Relaxed structures: Fm-3m Au(111) on Cc Cu2GeS3(010)

11 cells of Au(111) on 2 of Cu2GeS3(010), with [21-3] along [101]; the film is strained by +1.1% and −4.6% in the plane and +2.3% along its normal. The learned potential PET-MAD placed the film on the substrate, for up to three pairs of terminations. DFT then relaxed up to 6 Å on each side of the interface, with the rest of the substrate held and the rest of the film rigid, and the same atoms of each slab alone.

The interface (Au55Cu32Ge16S48), relaxed in r2SCAN+rVV10:
151
Lattice="-4.3048 6.0674 0 -8.4963 -6.0674 0 0 0 46.08" pbc="T T F"
S -10.55 -0.777 6.62
S -4.15 -0.777 6.62
S -8.415 -3.732 6.713
S -6.32 2.336 6.713
Ge -10.279 -2.809 7.301
Ge -8.184 3.259 7.301
Cu -12.375 0.239 7.407
Cu -5.974 0.239 7.407
Cu -9.631 -0.06 8.611
Cu -3.231 -0.06 8.611
Cu -7.413 -3.082 8.691
S -9.548 2.242 8.668
S -3.148 2.242 8.668
Cu -5.318 2.985 8.691
S -7.436 -0.78 8.761
S -5.34 5.287 8.761
Ge -6.319 -0.128 10.54
Ge -4.224 5.94 10.54
S -8.486 -3.848 10.587
Cu -10.644 -3.025 10.571
Cu -4.243 -3.025 10.571
S -10.6 -0.742 10.57
S -4.199 -0.742 10.57
S -6.39 2.219 10.587
S -7.449 -0.81 12.437
S -5.353 5.258 12.437
Ge -7.357 -3.15 12.492
Cu -9.601 -0.001 12.466
Cu -3.2 -0.001 12.466
S -9.55 2.277 12.459
S -3.15 2.277 12.459
Ge -5.261 2.917 12.492
S -8.473 -3.805 14.278
Cu -10.616 -3.036 14.332
S -10.626 -0.771 14.34
S -4.225 -0.771 14.34
Cu -12.768 -0.002 14.286
Cu -6.367 -0.002 14.286
S -6.377 2.263 14.278
Cu -8.52 3.032 14.332
Ge -9.51 -0.117 16.126
Ge -3.109 -0.117 16.126
Cu -7.448 -3.034 16.152
S -7.398 -0.757 16.159
S -9.601 2.224 16.181
S -3.2 2.224 16.181
Cu -5.352 3.033 16.152
S -5.302 5.311 16.159
S -8.446 -3.791 18.044
S -10.649 -0.81 18.023
S -4.248 -0.81 18.023
S -6.35 2.277 18.044
Ge -10.557 -3.15 18.078
Cu -6.4 -0.001 18.052
Cu 0 -0.001 18.052
Ge -8.462 2.917 18.078
Cu -7.415 -3.036 19.917
S -7.425 -0.771 19.925
Cu -9.568 -0.002 19.872
Cu -3.167 -0.002 19.872
S -9.578 2.263 19.864
S -3.177 2.263 19.864
Cu -5.32 3.032 19.917
S -5.329 5.297 19.925
Cu -4.248 -3.034 21.737
S -10.598 -0.757 21.744
S -4.197 -0.757 21.744
Ge -12.71 -0.117 21.711
Ge -6.309 -0.117 21.711
Cu -2.152 3.033 21.737
S -8.496 -3.843 21.766
S -6.401 2.224 21.766
S -7.409 -0.787 23.634
Cu -9.532 0.035 23.581
S -3.177 2.214 23.579
S -9.524 2.288 23.629
S -5.393 5.245 23.582
Ge -7.339 -3.143 23.667
Cu -3.245 -0.053 23.694
Ge -5.274 2.901 23.701
Cu -12.695 0.01 25.317
S -8.471 -3.801 25.441
Cu -10.597 -3.041 25.374
S -10.621 -0.818 25.358
Cu -6.322 0.017 25.503
S -6.355 2.281 25.543
Cu -8.501 3.023 25.509
S -4.208 -0.801 25.602
Cu -7.249 -2.883 27.172
S -3.041 2.22 27.232
S -5.16 5.387 27.207
S -7.549 -0.685 27.266
Ge -9.778 -0.179 27.325
S -9.612 2.108 27.258
Ge -3.039 -0.048 27.373
Cu -5.146 3.083 27.355
Au -7.423 2.954 29.503
Au -8.59 -5.312 29.552
Au -10.539 -0.866 29.581
Au -5.164 1.341 29.588
Au -2.386 2.459 29.64
Au -8.188 -2.604 29.684
Au -7.716 0.203 29.736
Au -5.478 -1.453 29.782
Au -2.938 -0.374 29.811
Au -10.131 1.903 29.759
Au -4.801 4.082 29.785
Au -7.518 -4.124 32.088
Au -4.787 -3.001 32.142
Au -9.873 -2.453 32.063
Au -7.166 -1.358 32.149
Au -12.17 -0.789 32.081
Au -9.478 0.301 32.087
Au -1.711 0.861 32.072
Au -6.776 1.425 32.103
Au -4.053 2.512 32.104
Au -6.417 4.176 32.145
Au -4.46 -0.216 32.184
Au -9.139 -4.007 34.519
Au -6.43 -2.904 34.519
Au -3.721 -1.801 34.519
Au -8.768 -1.249 34.519
Au -1.013 -0.698 34.519
Au -6.059 -0.146 34.519
Au -11.105 0.405 34.519
Au -3.351 0.957 34.519
Au -8.397 1.509 34.519
Au -5.689 2.612 34.519
Au -2.98 3.715 34.519
Au -8.479 -5.476 36.951
Au -8.109 -2.718 36.951
Au -5.4 -1.615 36.951
Au -10.447 -1.063 36.951
Au -2.692 -0.512 36.951
Au -7.738 0.04 36.951
Au -5.029 1.143 36.951
Au -10.076 1.695 36.951
Au -2.321 2.246 36.951
Au -7.367 2.798 36.951
Au -4.659 3.901 36.951
Au -7.446 -4.194 39.448
Au -4.737 -3.091 39.448
Au -9.784 -2.539 39.448
Au -7.075 -1.436 39.448
Au -12.121 -0.884 39.448
Au -4.367 -0.333 39.448
Au -9.413 0.219 39.448
Au -1.658 0.77 39.448
Au -6.704 1.322 39.448
Au -3.996 2.425 39.448
Au -6.334 4.08 39.448

The strained slab of Fm-3m Au(111) alone (Au55), relaxed in r2SCAN+rVV10:
55
Lattice="-4.3048 6.0674 0 -8.4963 -6.0674 0 0 0 23.04" pbc="T T F"
Au -8.586 -5.37 6.618
Au -8.215 -2.612 6.618
Au -5.507 -1.509 6.618
Au -10.553 -0.958 6.618
Au -2.799 -0.405 6.618
Au -7.845 0.146 6.617
Au -5.136 1.249 6.618
Au -10.182 1.8 6.618
Au -2.427 2.352 6.618
Au -7.474 2.904 6.619
Au -4.765 4.007 6.618
Au -7.52 -4.1 9.111
Au -4.811 -2.997 9.111
Au -9.857 -2.446 9.111
Au -7.149 -1.342 9.111
Au -12.195 -0.791 9.111
Au -4.44 -0.239 9.111
Au -9.486 0.312 9.111
Au -1.732 0.864 9.111
Au -6.778 1.415 9.111
Au -4.069 2.518 9.111
Au -6.407 4.173 9.111
Au -9.181 -3.934 11.522
Au -6.473 -2.831 11.522
Au -3.764 -1.727 11.522
Au -8.81 -1.176 11.522
Au -1.056 -0.624 11.522
Au -6.102 -0.073 11.522
Au -11.148 0.479 11.522
Au -3.393 1.03 11.522
Au -8.44 1.582 11.522
Au -5.731 2.685 11.522
Au -3.023 3.788 11.522
Au -8.522 -5.403 13.954
Au -8.151 -2.645 13.954
Au -5.443 -1.542 13.954
Au -10.489 -0.99 13.954
Au -2.734 -0.438 13.954
Au -7.781 0.113 13.954
Au -5.072 1.216 13.954
Au -10.118 1.768 13.954
Au -2.364 2.32 13.954
Au -7.41 2.871 13.954
Au -4.701 3.974 13.954
Au -7.489 -4.12 16.451
Au -4.78 -3.017 16.451
Au -9.826 -2.466 16.451
Au -7.118 -1.363 16.451
Au -12.164 -0.811 16.451
Au -4.409 -0.259 16.451
Au -9.456 0.292 16.451
Au -1.701 0.844 16.451
Au -6.747 1.395 16.451
Au -4.039 2.498 16.451
Au -6.376 4.153 16.451
